Relaxed surfaces of BaSr3Ga3In5Ge15 (R3)

Miller indices refer to the conventional cell with roughly a = 15.7 Å, c = 19.2 Å. A slab's termination, or an adsorbate's site, needn't be the most stable one. Unless it was free, the lattice is the bulk crystal's, which may come from another functional.

A (11-23) slab (6 Ba, 18 Ga, 90 Ge, 30 In and 18 Sr atoms), relaxed in r2SCAN with the first 68 atoms held:
162
Lattice="11.0937 0 0 -0.0173 24.7908 0 0 0 30.5524" pbc="T T F"
In 6.903 0.817 12.239
Sr 8.479 8.071 12.429
Ge 5.598 4.923 12.467
Ge 3.605 3.346 12.577
Ge 7.57 3.389 12.616
Sr 0.893 1.073 12.695
Ba 0.006 19.824 12.724
Sr 10.397 13.67 12.864
Ga 5.554 9.972 12.98
Ge 7.631 11.46 13.023
Ge 3.643 11.586 13.14
Sr 2.693 6.704 13.229
Ga 6.926 13.904 13.268
Ge 4.36 13.979 13.347
In 2.194 22.533 13.619
Ge 3.629 20.316 13.831
Ge 9.021 22.546 13.824
Ge 7.612 20.513 13.921
Ga 11.062 4.914 13.995
In 0.127 9.55 13.998
Ge 9.815 16.743 14.276
Ge 3.649 24.582 14.332
Ge 1.222 16.609 14.393
Ge 7.565 24.407 14.49
Ge 9.057 3.522 14.636
Ge 2.149 3.692 14.633
Sr 5.686 17.82 14.704
In 5.721 6.098 14.886
Ge 9.048 10.827 14.919
Ge 2.218 10.894 15.017
Ge 5.452 8.707 15.128
Ge 8.284 14.932 15.091
Ge 11.03 7.113 15.182
Ga 2.832 14.83 15.166
Ga 5.569 21.126 15.223
Ge 0.018 22.516 15.234
Ba 5.613 2.449 15.263
In 2.077 18.898 15.496
In 9.081 19 15.583
Ge 5.518 23.605 15.695
Ga 8.957 1.242 15.812
In 2.181 1.34 15.943
Sr 5.588 11.938 15.879
Ge 3.59 5.065 16.149
Ge 7.803 5.079 16.149
Ge 1.396 12.987 16.052
In 9.781 13.045 16.241
Ge 11.032 24.774 16.323
In 7.657 9.209 16.547
Ge 3.47 9.319 16.538
Ge 0.067 20.357 16.507
Ge 9.171 7.007 16.813
In 2.036 7.042 16.855
Ge 4.213 15.781 17.126
In 6.903 15.687 17.204
Ge 5.598 19.793 17.431
Sr 8.479 22.941 17.393
Ge 3.605 18.216 17.541
Ge 7.57 18.259 17.581
Ba 0.023 9.903 17.688
Sr 0.893 15.943 17.659
Sr 10.415 3.749 17.829
Ga 5.571 0.051 17.945
Ge 7.649 1.539 17.988
Ge 3.66 1.665 18.104
Ga 6.943 3.984 18.232
Sr 2.693 21.574 18.194
Ge 4.377 4.058 18.311
Ge 7.841 21.34 7.456
Ge 3.197 21.592 7.659
Ga 5.5 20.77 8.234
Sr 0.279 23.242 8.312
Ge 3.845 5.133 8.522
Ga 6.874 23.395 8.482
Ge 4.491 23.435 8.837
In 2.584 7.374 8.95
Sr 2.804 17.174 8.906
Ge 8.89 7.612 9.163
In 11.052 19.375 9.211
Ge 2.606 13.685 9.286
Ge 1.332 1.576 9.39
Ge 3.77 9.676 9.376
Ge 7.644 5.647 9.511
Ge 7.57 9.547 9.611
Ge 9.21 13.393 9.674
Ga 0.304 14.475 9.66
Ge 8.908 20.811 9.674
Sr 5.716 2.918 9.794
Ge 10.105 1.572 9.889
Ge 2.212 20.805 9.853
Ge 8.202 0.025 10.044
Ge 0.109 7.641 10.121
Ge 5.416 18.996 10.076
Ba 5.688 12.383 10.198
Ge 11.034 16.894 10.233
In 2.151 4.015 10.322
Ga 5.352 6.218 10.285
Ga 2.88 24.587 10.287
In 5.838 16.36 10.391
In 9.312 3.962 10.635
Ge 5.491 8.673 10.812
In 2.217 11.398 10.797
Ga 9.033 11.19 10.87
Ge 7.904 14.922 11.153
Ge 3.612 15.021 11.182
Ge 1.31 22.788 11.161
In 9.657 22.904 11.232
Ge 0.062 9.868 11.323
Ge 0.198 5.495 11.498
In 7.67 19.212 11.489
Ge 3.427 19.328 11.521
Ge 9.147 16.95 11.826
Sr 5.514 22.194 11.82
In 2.026 16.979 11.976
Ge 4.215 0.926 12.183
In 2.218 12.651 18.595
Ge 9.11 12.62 18.743
Sr 5.156 7.449 18.834
Ge 3.619 10.403 18.812
Ge 7.74 10.529 18.878
Ga 0.01 19.807 18.978
In 0.115 24.438 18.956
Ge 9.853 6.76 19.245
Ge 1.284 6.778 19.342
Ge 3.794 14.618 19.347
Ge 7.544 14.409 19.424
Ge 9.069 18.429 19.578
Ge 2.24 18.591 19.675
In 5.659 20.906 19.938
Ge 8.977 0.879 19.976
Ge 2.258 0.98 20.038
Ga 5.641 11.228 20.024
Ge 5.265 23.564 20.112
Ga 2.941 4.934 20.178
Ge 8.159 5.109 20.153
Ge 0.076 12.556 20.228
Ba 5.72 17.247 20.233
Ga 9.271 16.018 20.279
Ge 8.428 20.748 20.326
Ge 11.061 22.016 20.268
Sr 5.719 2.063 20.638
Ge 1.211 3.183 20.567
In 2.023 9.139 20.616
In 9.177 8.967 20.666
In 2.037 16.099 20.786
Ge 5.594 13.682 20.87
In 9.763 3.186 21.188
In 7.743 23.583 21.272
Ge 10.974 14.779 21.435
Ge 3.668 19.725 21.419
In 2.543 22.115 21.594
Ge 6.038 9.401 21.847
Ge 0.059 10.551 21.814
Sr 8.3 12.093 21.792
Ge 3.688 24.624 21.837
Ge 4.028 7.973 22.038
In 6.845 6.334 22.214
Ge 4.236 5.554 22.306
Sr 1.016 6.17 22.272
Ge 9.529 21.745 22.346
Ba 0.162 24.671 22.367
Ge 7.964 8.584 23.159

A (11-23) slab (6 Ba, 18 Ga, 90 Ge, 30 In and 18 Sr atoms), relaxed in r2SCAN with the first 68 atoms held:
162
Lattice="11.0937 0 0 -0.0173 24.7908 0 0 0 30.5524" pbc="T T F"
In 6.903 0.817 12.239
Sr 8.479 8.071 12.429
Ge 5.598 4.923 12.467
Ge 3.605 3.346 12.577
Ge 7.57 3.389 12.616
Sr 0.893 1.073 12.695
Ba 0.006 19.824 12.724
Sr 10.397 13.67 12.864
Ga 5.554 9.972 12.98
Ge 7.631 11.46 13.023
Ge 3.643 11.586 13.14
Sr 2.693 6.704 13.229
Ga 6.926 13.904 13.268
Ge 4.36 13.979 13.347
In 2.194 22.533 13.619
Ge 3.629 20.316 13.831
Ge 9.021 22.546 13.824
Ge 7.612 20.513 13.921
Ga 11.062 4.914 13.995
In 0.127 9.55 13.998
Ge 9.815 16.743 14.276
Ge 3.649 24.582 14.332
Ge 1.222 16.609 14.393
Ge 7.565 24.407 14.49
Ge 9.057 3.522 14.636
Ge 2.149 3.692 14.633
Sr 5.686 17.82 14.704
In 5.721 6.098 14.886
Ge 9.048 10.827 14.919
Ge 2.218 10.894 15.017
Ge 5.452 8.707 15.128
Ge 8.284 14.932 15.091
Ge 11.03 7.113 15.182
Ga 2.832 14.83 15.166
Ga 5.569 21.126 15.223
Ge 0.018 22.516 15.234
Ba 5.613 2.449 15.263
In 2.077 18.898 15.496
In 9.081 19 15.583
Ge 5.518 23.605 15.695
Ga 8.957 1.242 15.812
In 2.181 1.34 15.943
Sr 5.588 11.938 15.879
Ge 3.59 5.065 16.149
Ge 7.803 5.079 16.149
Ge 1.396 12.987 16.052
In 9.781 13.045 16.241
Ge 11.032 24.774 16.323
In 7.657 9.209 16.547
Ge 3.47 9.319 16.538
Ge 0.067 20.357 16.507
Ge 9.171 7.007 16.813
In 2.036 7.042 16.855
Ge 4.213 15.781 17.126
In 6.903 15.687 17.204
Ge 5.598 19.793 17.431
Sr 8.479 22.941 17.393
Ge 3.605 18.216 17.541
Ge 7.57 18.259 17.581
Ba 0.023 9.903 17.688
Sr 0.893 15.943 17.659
Sr 10.415 3.749 17.829
Ga 5.571 0.051 17.945
Ge 7.649 1.539 17.988
Ge 3.66 1.665 18.104
Ga 6.943 3.984 18.232
Sr 2.693 21.574 18.194
Ge 4.377 4.058 18.311
Ge 7.827 21.317 7.459
Ge 3.191 21.568 7.667
Ga 5.494 20.753 8.253
Sr 0.374 23.315 8.302
Ge 3.837 5.11 8.517
Ga 6.872 23.381 8.471
Ge 4.484 23.416 8.834
Sr 2.804 17.216 8.914
In 2.461 7.259 8.971
Ge 8.841 7.589 9.199
In 11.032 19.364 9.202
Ge 2.59 13.677 9.288
Ge 1.323 1.564 9.374
Ge 7.639 5.588 9.395
Ge 7.559 9.584 9.523
Ge 3.607 9.524 9.664
Ge 9.194 13.367 9.675
Ga 0.279 14.457 9.654
Ge 8.896 20.81 9.68
Sr 5.744 2.922 9.78
Ge 10.1 1.585 9.92
Ge 2.194 20.793 9.863
Ge 8.197 0.034 10.031
Ge 0.046 7.613 10.145
Ge 5.417 18.986 10.095
Ga 5.369 6.204 10.249
Ba 5.678 12.336 10.203
Ge 11.038 16.881 10.236
In 2.148 3.987 10.323
Ga 2.886 24.587 10.294
In 5.832 16.344 10.386
In 9.311 3.993 10.655
Ge 5.557 8.654 10.818
In 2.158 11.46 10.838
Ga 9.025 11.171 10.881
Ge 7.898 14.916 11.143
Ge 3.614 15.014 11.175
Ge 1.302 22.785 11.165
In 9.653 22.907 11.221
Ge 0.06 9.848 11.329
Ge 0.216 5.482 11.516
In 7.675 19.199 11.499
Ge 3.425 19.323 11.528
Ge 9.151 16.938 11.826
Sr 5.538 22.196 11.818
In 2.026 16.969 11.978
Ge 4.216 0.925 12.186
In 2.208 12.657 18.594
Ge 9.107 12.606 18.746
Ge 3.615 10.421 18.8
Sr 5.147 7.469 18.864
Ge 7.742 10.512 18.888
Ga 0.032 19.781 18.974
In 0.094 24.444 18.956
Ge 9.86 6.753 19.241
Ge 1.287 6.754 19.339
Ge 3.793 14.619 19.347
Ge 7.547 14.399 19.423
Ge 9.092 18.403 19.566
Ge 2.261 18.591 19.686
In 5.698 20.923 19.916
Ge 8.958 0.875 19.989
Ge 2.244 0.983 20.027
Ga 5.638 11.218 20.024
Ge 5.242 23.58 20.114
Ga 2.959 4.923 20.204
Ge 8.158 5.107 20.152
Ge 0.074 12.548 20.236
Ba 5.725 17.227 20.236
Ge 11.015 22.009 20.24
Ga 9.276 15.998 20.28
Ge 8.448 20.676 20.431
Sr 5.711 2.093 20.64
Ge 1.2 3.19 20.554
In 2.041 9.127 20.604
In 9.189 8.946 20.673
In 2.046 16.095 20.794
Ge 5.598 13.675 20.867
In 9.753 3.19 21.218
In 7.72 23.584 21.286
Ge 10.981 14.773 21.438
Ge 3.707 19.717 21.429
In 2.54 22.104 21.588
Ge 0.075 10.536 21.805
Sr 8.291 12.033 21.799
Ge 3.66 24.62 21.838
Ge 6.007 9.382 21.856
Ge 4.024 7.953 22.042
In 6.808 6.321 22.212
Sr 1.03 6.191 22.288
Ge 4.205 5.519 22.383
Ge 9.529 21.767 22.384
Ba 0.147 24.708 22.362
Ge 7.955 8.561 23.144

A (02-21) slab (4 Ba, 12 Ga, 60 Ge, 20 In and 12 Sr atoms), relaxed in r2SCAN with the first 42 atoms held:
108
Lattice="15.7011 0 0 -7.875 13.5834 0 0 0 28.0548" pbc="T T F"
Ba -7.818 13.551 11.644
In 7.955 4.607 12.011
In -2.387 8.687 11.992
Ge 0.893 11.31 11.963
Ge 1.512 7.116 12.091
Sr 10.36 0.633 12.733
Sr 9.915 8.453 12.742
Ge 5.078 11.917 12.733
Ga 3.359 0.83 12.779
Ge 13.3 2.514 12.833
Ge 0.01 3.182 12.821
Ge -4.942 11.893 12.815
Ge 6.955 10.264 12.963
Ge 5.797 1.217 13.142
Ga 5.911 7.979 13.209
Ga 11.738 4.519 13.281
Ge 3.403 8.029 13.46
Sr 4.624 4.912 13.595
Ge -2.542 6.54 13.65
In 2.952 10.638 13.55
Ge -2.94 10.74 13.63
In -0.887 12.468 13.657
In -0.02 5.622 13.753
Ge 1.617 1.944 14.302
In 13.409 0.355 14.438
Ga 8.793 11.382 14.365
Ge 7.914 4.548 14.623
Ba -0.017 9.056 14.82
Ge 0.224 0.051 15.174
Ge 6.908 6.752 15.248
Ge 10.286 4.066 15.295
In 6.394 2.471 15.381
Ge -2.86 7.203 16.013
In 2.911 7.369 16.012
In -3.405 9.832 16.112
Ge 2.428 11.511 16.061
Sr -4.431 13.166 16.083
Ge 0.886 5.626 16.243
Ge 0.066 12.39 16.168
Ge 11.647 0.024 16.367
Ga 1.954 3.346 16.373
Ge 9.681 10.27 16.415
Ge 0.072 0.05 8.342
Ge 3.486 11.562 8.305
Ge -1.038 2.291 8.597
Ba 7.879 4.67 8.605
Ga 0.894 7.702 8.727
In -1.623 8.802 8.758
Ge 1.141 10.207 8.858
In 6.26 11.516 8.852
Ge -5.535 13.194 8.974
Ge 5.127 2.546 9.24
Ge 10.342 6.925 9.321
Ge 8.507 1.166 9.477
Ge 7.863 7.89 9.475
In 4.449 5.054 9.923
Ge -4.088 9.023 9.914
In 10.597 2.743 9.953
Ge 1.905 5.799 10.004
Ga 1.837 12.641 10.033
In 0.94 3.249 10.214
Ge 3.045 1.608 10.34
Ge 12.971 1.647 10.394
Sr 3.992 8.82 10.358
Ga -5.514 11.089 10.41
Ge 4.423 12.804 10.506
Sr -2.453 12.893 10.482
Sr -2.017 5.015 10.585
Ge 7.845 10.096 10.567
Ge 6.864 2.278 11.086
Ge 6.399 6.633 11.119
Ge 0.209 9.075 11.146
Ge 10.43 5.144 11.174
Sr -2.039 3.804 15.886
Sr 5.824 9.636 16.299
Ge 10.871 5.956 16.828
Ga 10.259 2.091 16.91
Ge 4.499 3.591 16.903
Ge 5.106 6.176 16.906
In 8.773 7.763 16.933
Ge 7.85 1.104 17.112
Ge 0.167 0.101 17.634
Ge -0.955 6.65 17.634
Ge 2.561 9.547 17.569
Ge -1.462 11.014 17.571
Ba 7.782 4.515 18.309
Ge 0.995 2.285 18.441
In 0.067 9.022 18.408
In 5.516 13.139 18.408
Ge -6.424 11.725 18.475
Ge 12.494 2.138 18.692
Ga 11.643 4.912 19.006
Ga -2.447 12.707 19.036
Sr 2.87 5.119 19.058
Sr 2.065 13.138 19.108
Ge 5.458 7.208 19.205
Ga 4.404 9.448 19.208
In -1.034 3.841 19.303
Sr -4.806 8.918 19.282
Ge 6.852 1.087 19.389
Ge 5.113 2.921 19.397
Ge 10.354 2.804 19.56
Ge 7.922 7.646 19.577
In 3.089 1.213 19.795
In 7.397 10.284 19.847
Ge -2.035 6.2 19.951
Ge -4.584 12.17 20.143
Ge 5.076 11.438 20.446

A (02-21) slab (4 Ba, 12 Ga, 60 Ge, 20 In and 12 Sr atoms), relaxed in r2SCAN with the first 42 atoms held:
108
Lattice="15.7011 0 0 -7.875 13.5834 0 0 0 28.0548" pbc="T T F"
Ba -7.818 13.551 11.644
In 7.955 4.607 12.011
In -2.387 8.687 11.992
Ge 0.893 11.31 11.963
Ge 1.512 7.116 12.091
Sr 10.36 0.633 12.733
Sr 9.915 8.453 12.742
Ge 5.078 11.917 12.733
Ga 3.359 0.83 12.779
Ge 13.3 2.514 12.833
Ge 0.01 3.182 12.821
Ge -4.942 11.893 12.815
Ge 6.955 10.264 12.963
Ge 5.797 1.217 13.142
Ga 5.911 7.979 13.209
Ga 11.738 4.519 13.281
Ge 3.403 8.029 13.46
Sr 4.624 4.912 13.595
Ge -2.542 6.54 13.65
In 2.952 10.638 13.55
Ge -2.94 10.74 13.63
In -0.887 12.468 13.657
In -0.02 5.622 13.753
Ge 1.617 1.944 14.302
In 13.409 0.355 14.438
Ga 8.793 11.382 14.365
Ge 7.914 4.548 14.623
Ba -0.017 9.056 14.82
Ge 0.224 0.051 15.174
Ge 6.908 6.752 15.248
Ge 10.286 4.066 15.295
In 6.394 2.471 15.381
Ge -2.86 7.203 16.013
In 2.911 7.369 16.012
In -3.405 9.832 16.112
Ge 2.428 11.511 16.061
Sr -4.431 13.166 16.083
Ge 0.886 5.626 16.243
Ge 0.066 12.39 16.168
Ge 11.647 0.024 16.367
Ga 1.954 3.346 16.373
Ge 9.681 10.27 16.415
Ge 0.082 0.045 8.345
Ge 3.51 11.546 8.305
Ge -1.031 2.286 8.598
Ba 7.869 4.665 8.605
Ga 0.857 7.71 8.741
In -1.616 8.902 8.743
In 6.272 11.507 8.838
Ge 1.163 10.226 8.87
Ge -5.524 13.189 8.975
Ge 5.132 2.539 9.237
Ge 10.335 6.926 9.328
Ge 8.513 1.164 9.482
Ge 7.855 7.889 9.48
In 4.449 5.042 9.937
Ge -4.091 9.017 9.922
In 10.6 2.741 9.956
Ge 1.911 5.809 10.002
Ga 1.837 12.632 10.026
In 0.947 3.255 10.213
Ge 3.048 1.608 10.34
Sr 4 8.799 10.345
Ge 12.975 1.644 10.393
Ga -5.513 11.084 10.412
Ge 4.429 12.799 10.5
Sr -2.453 12.895 10.477
Sr -2.017 5.013 10.582
Ge 7.846 10.098 10.57
Ge 6.868 2.275 11.088
Ge 6.397 6.629 11.125
Ge 10.432 5.143 11.173
Ge 0.204 9.073 11.154
Sr -2.037 3.804 15.883
Sr 5.806 9.662 16.264
Ge 10.87 5.956 16.828
Ga 10.257 2.09 16.907
Ge 4.497 3.589 16.904
Ge 5.108 6.173 16.902
In 8.772 7.764 16.933
Ge 7.851 1.105 17.11
Ge 0.165 0.098 17.634
Ge -0.955 6.65 17.633
Ge 2.552 9.545 17.569
Ge -1.465 11.018 17.574
Ba 7.784 4.512 18.302
Ge 0.992 2.283 18.44
In 0.059 9.022 18.42
In 5.515 13.133 18.411
Ge -6.428 11.723 18.477
Ge 12.489 2.134 18.685
Ga 11.641 4.9 18.997
Sr 2.868 5.133 19.048
Ga -2.448 12.712 19.037
Sr 2.059 13.14 19.109
Ge 5.472 7.234 19.187
Ga 4.397 9.464 19.201
In -1.035 3.831 19.304
Sr -4.798 8.923 19.277
Ge 6.852 1.093 19.388
Ge 5.11 2.925 19.395
Ge 10.348 2.797 19.559
Ge 7.929 7.643 19.582
In 3.085 1.218 19.798
Ge -2.041 6.187 19.946
In 7.392 10.281 19.851
Ge -4.585 12.176 20.141
Ge 5.073 11.441 20.455

A (3-2-12) slab (6 Ba, 18 Ga, 90 Ge, 30 In and 18 Sr atoms), relaxed in r2SCAN with the first 54 atoms held:
162
Lattice="15.7011 0 0 -0.0245 19.2049 0 0 0 28.886" pbc="T T F"
Ga 10.264 0.445 12.428
Ge 5.333 10.032 12.431
Sr 3.444 17.089 12.516
Ge 11.647 17.6 12.637
Ba 7.932 3.166 12.73
Ba 7.859 12.793 12.695
Ge 7.885 6.589 12.768
Ga 3.912 8.003 12.757
In 7.855 9.2 12.834
Sr 12.499 8.478 12.921
Ge 7.941 16.386 12.854
Ge 7.919 18.841 12.915
Ge 5.474 5.964 13.002
Ge 10.303 15.522 13.047
Sr 2.534 4.157 13.536
Ga 11.234 4.358 13.513
Ge 13.672 4.844 13.727
In 4.47 13.956 13.655
Ge 0.942 1.159 13.778
Ge 1.855 14.47 13.794
Ge 0.185 18.001 13.833
Ge 14.783 10.764 13.866
Ge 0.088 8.478 14.012
Ge 5.127 1.988 14.301
Ge 10.808 1.994 14.387
Ge 5.015 11.445 14.438
In 10.786 11.6 14.381
Ge 9.492 5.916 14.577
Sr 13.771 14.017 14.632
Ge 6.365 15.649 14.615
In 13.338 17.902 14.68
Ge 2.46 8.247 14.806
In 1.069 12.231 14.938
In 14.863 2.816 14.989
Ge 7.004 0.507 15.07
Ge 10.462 14.152 15.139
In 5.583 4.463 15.235
Ge 8.761 10.034 15.18
Ge 1.537 16.453 15.297
In 14.269 6.772 15.419
In 3.001 1.055 15.499
Ge 12.81 1.178 15.54
Sr 9.939 17.93 15.465
Ge 3.02 10.569 15.569
Ge 12.945 10.72 15.624
Ga 8.842 2.028 16.019
Ge 8.099 4.422 16.031
Ge 6.96 11.55 16.041
Ga 9.829 7.928 16.062
In 7.979 14.061 16.058
Ga 5.936 17.64 16.063
Ge 3.427 17.77 16.283
Ge 12.346 8.376 16.408
Sr 5.511 8.467 16.458
Ge 13.305 3.88 7.577
Ge 3.948 10.842 7.931
Ge 0.521 19.172 7.877
Ge 15.497 12.456 8.071
Ba 0.056 15.897 8.233
Ga 2.286 12.66 8.311
Ba 15.645 6.282 8.359
Ga 12.346 1.76 8.473
In 15.428 2.452 8.582
Sr 3.606 1.448 8.805
Sr 12.389 11.636 8.793
Ge 5.914 17.747 8.849
Ge 2.369 9.251 8.917
Ge 9.522 8.282 8.984
Ge 13.86 19.184 8.968
Ge 0.239 10.258 9.068
In 3.055 4.988 9.317
Ge 8.832 14.121 9.336
In 11.995 7.472 9.365
Ge 12.985 14.728 9.413
Ga 3.627 17.073 9.357
Ge 7.075 4.326 9.462
Ge 8.167 11.869 9.517
Ge 7.944 2.121 9.621
Ge 12.908 4.93 9.832
Ge 2.888 14.675 9.79
In 5.55 11.426 9.99
Sr 9.617 17.318 10.009
Sr 5.964 7.541 10.106
Ge 1.635 18.569 10.131
Ge 10.387 1.802 10.176
Ge 14.107 9.056 10.159
In 6.704 15.584 10.308
In 9.071 5.962 10.389
Ge 14.846 13.291 10.445
Ge 2.656 7.446 10.562
In 13.349 17.124 10.621
Ge 0.991 3.622 10.663
Ge 9.487 10.13 10.736
In 6.339 0.302 10.828
In 10.983 13.976 10.944
Ge 10.915 4.125 11.028
Ge 5.055 4.291 11.002
Ge 4.839 13.841 11.009
Ge 14.813 5.068 11.522
Sr 2.412 11.401 11.541
Ga 0.994 14.742 11.454
Ge 0.179 17.106 11.538
Ga 1.961 1.479 11.579
In 0.173 7.543 11.569
Ga 13.868 11.212 11.589
Ge 11.331 11.451 11.807
Sr 13.555 1.905 11.885
Ge 4.509 1.965 11.896
Sr 11.831 4.176 16.725
Ga 2.387 6.856 16.951
Sr 3.652 14.313 17.039
Ge 13.284 16.502 17.001
Ge 3.74 4.784 17.072
Ba 0.114 9.559 17.121
Ba 15.646 19.151 17.183
Ge 0.064 12.98 17.349
Ga 11.776 14.57 17.256
Ge 0.069 3.577 17.382
In 0.104 15.62 17.357
Ge 0.038 6.06 17.463
Ge 13.331 12.398 17.471
Ge 2.429 2.689 17.569
Sr 9.992 11.84 17.816
Ga 3.404 10.737 18.117
In 12.36 1.107 18.238
Ge 8.462 7.574 18.195
Sr 6.05 0.911 18.26
Ge 5.9 11.101 18.341
Ge 7.297 17.105 18.301
Ge 9.692 1.623 18.387
Ge 7.991 5.133 18.379
Ge 8.307 14.847 18.576
Ge 12.822 8.44 18.884
Ge 2.968 8.357 18.961
In 2.97 18.263 18.988
In 5.433 5.455 19.119
Ge 12.904 17.85 19.118
Ge 14.362 2.703 19.228
Ge 1.579 12.215 19.24
Ge 9.738 3.806 19.464
Ge 10.58 14.522 19.487
Ge 14.737 6.904 19.602
In 6.417 13.357 19.587
Ge 5.197 16.948 19.604
In 9.426 18.343 19.57
In 10.617 7.185 19.712
In 6.518 8.767 19.682
In 13.693 10.854 19.687
Ge 0.927 16.636 19.697
Ge 3.006 1.7 19.82
Sr 1.954 5.023 19.784
Sr 13.771 14.817 19.959
Ga 13.459 4.776 20.089
Ga 2.122 14.531 20.139
Ga 0.794 8.691 20.247
In 0.447 1.006 20.53
Ge 4.506 14.847 20.454
Ge 11.207 16.722 20.684
Ge 4.473 7.392 20.767
Ge 14.787 17.844 20.894
Ge 11.178 4.949 20.981
Ge 0.293 10.992 21.05

A (0001) slab (4 Ba, 12 Ga, 60 Ge, 20 In and 12 Sr atoms), relaxed in r2SCAN with the first 45 atoms held:
108
Lattice="15.6767 0 0 7.8383 13.5764 0 0 0 29.3753" pbc="T T F"
In 2.977 1.575 12.736
In 12.824 1.79 12.736
Ge 16.594 3.336 12.732
In 7.714 10.211 12.736
Ge 10.269 11.114 12.732
Ge 20.167 12.703 12.732
Sr 14.319 5.905 12.77
Sr 19.08 9.448 12.77
Sr 13.631 11.799 12.77
Ge 17.621 5.615 12.945
Ge 11.728 9.085 12.945
Ge 17.68 12.453 12.945
In 8.675 1.15 13.587
Ge 5.076 2.869 13.6
Ge 10.654 2.962 13.6
In 4.496 5.489 13.587
In 10.344 6.938 13.587
Ge 7.785 7.746 13.6
Ge 14.86 2.439 14.303
Ge 15.677 9.051 14.315
Ge 21.811 11.649 14.303
Ge 10.359 13.064 14.303
Ba 7.838 4.525 14.759
In 0 0 15.06
In 16.696 6.727 15.188
In 13.155 9.33 15.188
In 17.18 11.095 15.188
Ge 7.682 1.231 16.031
Ge 5.346 2.141 15.988
Ge 11.15 3.56 15.988
Ge 10.77 6.038 16.031
Ge 5.063 6.308 16.031
Ge 7.019 7.876 15.988
Ga 3.963 0.052 16.292
Ga 13.65 3.407 16.292
Ga 5.901 10.118 16.292
Ge 14.644 5.675 16.624
Ge 19.117 9.844 16.624
Ge 13.27 11.633 16.624
Sr 16.951 3.181 16.813
Ge 12.747 7.25 16.838
Ge 18.701 7.414 16.838
Sr 9.956 10.883 16.813
Ge 15.582 12.489 16.838
Sr 20.123 13.089 16.813
Ge 0 0 7.113
In 13.581 0.217 8.711
In 1.235 1.706 8.711
In 8.698 11.653 8.711
Ge 15.422 5.831 9.595
Ge 18.592 10.44 9.595
Ge 13.016 10.881 9.595
Ge 13.146 6.645 9.735
Ge 19.026 8.062 9.735
Ge 14.858 12.446 9.735
Ge 3.384 0.869 10.158
Ge 13.232 2.496 10.158
Ge 6.899 10.211 10.158
Ge 15.547 3.462 10.3
Ge 20.581 11.733 10.3
Ge 10.902 11.957 10.3
Ga 5.841 0.856 10.387
Ga 12.015 4.63 10.387
Ga 5.659 8.09 10.387
Sr 10.05 1.554 10.663
Sr 4.159 4.096 10.663
Sr 9.306 7.926 10.663
Ge 7.838 4.525 10.781
Ga 17.054 7.108 10.957
Ga 13.306 8.83 10.957
Ga 16.671 11.215 10.957
Ba 0 0 11.698
Ge 15.677 9.051 11.845
Ge 6.927 2.423 11.946
Ge 10.115 4.788 11.946
Ge 6.473 6.366 11.946
Ga 9.237 2.661 17.437
Ga 5.524 4.247 17.437
Ga 8.754 6.669 17.437
Ge 0 0 17.696
Ba 15.677 9.051 17.863
Ge 2.422 0.34 18.396
Ge 14.171 1.928 18.396
Ge 6.921 11.309 18.396
Ge 7.838 4.525 18.548
Ge 9.947 0.91 19.053
Sr 6.596 1.321 19.083
Ge 3.653 4.507 19.053
Sr 11.235 5.052 19.083
Sr 5.685 7.204 19.083
Ge 9.915 8.159 19.053
Ge 18.098 6.646 19.171
Ge 12.383 8.156 19.171
Ge 16.548 12.351 19.171
In 15.443 5.638 19.275
In 18.749 10.555 19.275
In 12.838 10.96 19.275
In 12.319 0.545 19.992
In 2.151 2.635 19.992
In 9.045 10.396 19.992
Ge 15.152 3.179 20.376
Ge 21.024 11.532 20.376
Ge 10.854 12.441 20.376
Ge 13.796 7.067 20.905
Ge 18.335 8.414 20.905
Ge 14.899 11.672 20.905
Ba 0 0 21.116
In 15.677 9.051 21.275
